Relaxed structures: Im-3m W(110) on Pnma Ni2Ge(100)

11 cells of W(110) on 3 of Ni2Ge(100), with [1-12] along [011]; the film is strained by +4.8% and +0.1% in the plane and −1.7% along its normal. The learned potential PET-MAD placed the film on the substrate, for up to three pairs of terminations. DFT then relaxed up to 6 Å on each side of the interface, with the rest of the substrate held and the rest of the film rigid, and the same atoms of each slab alone.

The interface (Ge30Ni60W66), relaxed in r2SCAN+rVV10:
156
Lattice="3.7867 7.1651 0 -7.5734 7.1651 0 0 0 38.4" pbc="T T F"
Ni -2.838 4.961 7.041
Ni 0.948 4.961 7.041
Ni -2.838 12.127 7.041
Ge 0.951 2.664 7.509
Ge -4.731 6.236 7.498
Ge -0.944 6.236 7.498
Ge 2.842 6.236 7.498
Ge -2.836 9.829 7.509
Ge 0.95 9.829 7.509
Ni -6.624 7.502 7.717
Ni -2.837 7.502 7.717
Ni 0.949 7.502 7.717
Ni -0.944 3.946 8.248
Ni -4.731 11.111 8.248
Ni -0.944 11.111 8.248
Ni -0.944 1.528 8.831
Ni -4.731 8.694 8.831
Ni -0.944 8.694 8.831
Ni -2.836 5.56 9.377
Ni 0.951 5.56 9.377
Ni -2.836 12.725 9.377
Ni -2.838 3.068 9.915
Ni 0.948 3.068 9.915
Ni -2.838 10.233 9.915
Ge -6.624 7.886 10.083
Ge -2.838 7.886 10.083
Ge 0.949 7.886 10.083
Ge -0.945 4.358 10.523
Ge -4.731 11.523 10.523
Ge -0.945 11.523 10.523
Ni -4.731 6.694 10.746
Ni -0.944 6.694 10.746
Ni 2.843 6.694 10.746
Ni -0.948 2.033 11.373
Ni -4.735 9.198 11.373
Ni -0.948 9.198 11.373
Ni -2.839 5.095 11.847
Ni 0.947 5.095 11.847
Ni -2.839 12.26 11.847
Ni -6.627 7.595 12.455
Ni -2.84 7.595 12.455
Ni 0.947 7.595 12.455
Ge -2.84 2.772 12.649
Ge 0.947 2.772 12.649
Ge -2.84 9.937 12.649
Ge -4.733 6.354 13.049
Ge -0.947 6.354 13.049
Ge 2.84 6.354 13.049
Ni -0.947 4.013 13.244
Ni -4.733 11.178 13.244
Ni -0.947 11.178 13.244
Ni -0.928 1.502 13.892
Ni -4.647 8.619 13.945
Ni -1.025 8.624 13.882
Ni 0.908 5.699 14.41
Ni -2.806 12.857 14.378
Ni -2.831 5.799 14.451
Ni -2.815 3.192 14.897
Ni 0.922 3.161 14.903
Ni -2.839 10.309 14.936
Ge 0.895 8.016 15.12
Ge -6.562 8.025 15.194
Ge -2.824 8.021 15.542
Ge -4.742 11.561 15.545
Ge -0.96 4.394 15.628
Ge -0.92 11.587 15.569
Ni 2.873 6.775 15.663
Ni -4.695 6.739 16.002
Ni -0.994 6.695 16.101
Ni -0.888 9.32 16.258
Ni -0.942 2.143 16.417
Ni -4.786 9.376 16.42
Ni 0.962 4.782 16.94
Ni -2.84 12.07 16.888
Ni -2.86 4.9 16.971
Ni 1.071 7.45 17.309
Ni -6.595 7.56 17.426
Ge 2.932 6.126 17.898
Ge -2.875 9.758 17.974
Ge 0.984 9.682 18.083
Ni -0.982 10.955 18.224
Ge 0.945 2.582 18.323
Ge -4.966 6.07 18.292
Ni -1.014 3.858 18.439
Ge -0.433 6.085 18.386
Ni -2.692 6.825 18.45
Ni -0.908 8.428 18.474
Ni -4.726 11.151 18.475
Ni -0.953 1.052 18.73
Ni -4.603 8.429 18.696
W -2.41 11.98 20.428
W -3.735 3.594 20.502
W 0.713 4.288 20.489
W -1.742 5.512 20.55
W 2.781 6.158 20.509
W 0.43 7.544 20.492
W -6.547 8.089 20.549
W -2.155 8.758 20.52
W -1.357 2.379 20.623
W -4.141 6.803 20.624
W -4.497 10.051 20.612
W 0.868 2.608 22.702
W -1.53 3.932 22.739
W -3.96 5.182 22.719
W 0.534 5.882 22.674
W -6.38 6.486 22.69
W -1.878 7.171 22.691
W 2.591 7.82 22.719
W -4.31 8.449 22.743
W 0.173 9.12 22.674
W -2.229 10.426 22.67
W -4.641 11.72 22.712
W -1.372 2.276 24.897
W 0.698 4.237 24.897
W -1.711 5.54 24.896
W 2.758 6.185 24.891
W -4.126 6.831 24.9
W 0.35 7.493 24.894
W -6.536 8.135 24.898
W -2.057 8.792 24.891
W -4.466 10.098 24.899
W 0.003 10.74 24.894
W -2.406 12.04 24.893
W 0.867 2.603 27.085
W -1.543 3.906 27.085
W -3.953 5.208 27.085
W 0.523 5.86 27.085
W -6.362 6.511 27.085
W -1.887 7.163 27.085
W 2.588 7.814 27.085
W -4.297 8.465 27.085
W 0.178 9.117 27.085
W -2.231 10.419 27.085
W -4.641 11.722 27.085
W -1.37 2.275 29.28
W -3.78 3.578 29.28
W 0.695 4.229 29.28
W -1.714 5.532 29.28
W 2.761 6.184 29.28
W -4.124 6.835 29.28
W 0.351 7.486 29.28
W -6.534 8.138 29.28
W -2.058 8.789 29.28
W -4.468 10.092 29.28
W -2.403 12.046 29.28
W 0.865 2.601 31.384
W -1.545 3.904 31.384
W -3.955 5.206 31.384
W 0.52 5.858 31.384
W -6.365 6.509 31.384
W -1.889 7.16 31.384
W 2.586 7.812 31.384
W -4.299 8.463 31.384
W 0.176 9.114 31.384
W -2.234 10.417 31.384
W -4.643 11.72 31.384

The strained slab of Im-3m W(110) alone (W66), relaxed in r2SCAN+rVV10:
66
Lattice="3.7867 7.1651 0 -7.5734 7.1651 0 0 0 24" pbc="T T F"
W -1.355 2.272 6.6
W -3.765 3.574 6.6
W 0.71 4.225 6.6
W -1.7 5.528 6.6
W 2.776 6.18 6.6
W -4.109 6.831 6.6
W 0.366 7.483 6.6
W -6.519 8.134 6.6
W -2.044 8.785 6.6
W -4.454 10.088 6.6
W -2.388 12.042 6.6
W 0.881 2.598 8.707
W -1.528 3.901 8.707
W -3.938 5.204 8.707
W 0.537 5.855 8.707
W -6.348 6.506 8.707
W -1.873 7.158 8.707
W 2.603 7.809 8.707
W -4.282 8.46 8.707
W 0.193 9.112 8.707
W -2.217 10.415 8.707
W -4.627 11.717 8.707
W -1.356 2.272 10.912
W -3.766 3.575 10.912
W 0.709 4.227 10.912
W -1.701 5.529 10.912
W 2.775 6.181 10.912
W -4.11 6.832 10.912
W 0.365 7.483 10.912
W -6.52 8.135 10.912
W -2.045 8.786 10.912
W -4.455 10.089 10.912
W -2.389 12.043 10.912
W 0.882 2.599 13.099
W -1.528 3.901 13.099
W -3.938 5.204 13.099
W 0.537 5.855 13.099
W -6.348 6.507 13.099
W -1.872 7.158 13.099
W 2.603 7.809 13.099
W -4.282 8.461 13.099
W 0.193 9.112 13.099
W -2.217 10.415 13.099
W -4.626 11.718 13.099
W -1.355 2.271 15.294
W -3.765 3.574 15.294
W 0.71 4.225 15.294
W -1.7 5.528 15.294
W 2.776 6.179 15.294
W -4.109 6.83 15.294
W 0.366 7.482 15.294
W -6.519 8.133 15.294
W -2.044 8.785 15.294
W -4.454 10.087 15.294
W -2.388 12.041 15.294
W 0.879 2.596 17.398
W -1.53 3.899 17.398
W -3.94 5.202 17.398
W 0.535 5.853 17.398
W -6.35 6.505 17.398
W -1.875 7.156 17.398
W 2.601 7.807 17.398
W -4.284 8.459 17.398
W 0.191 9.11 17.398
W -2.219 10.413 17.398
W -4.629 11.716 17.398
